Relaxed crystal structures

Cu (Fm-3m), no spin, relaxed in r2SCAN:
{"group": "Fm-3m", "cell": {"a": 3.573}, "sites": [["Cu", "4a", 0, 0, 0]]}
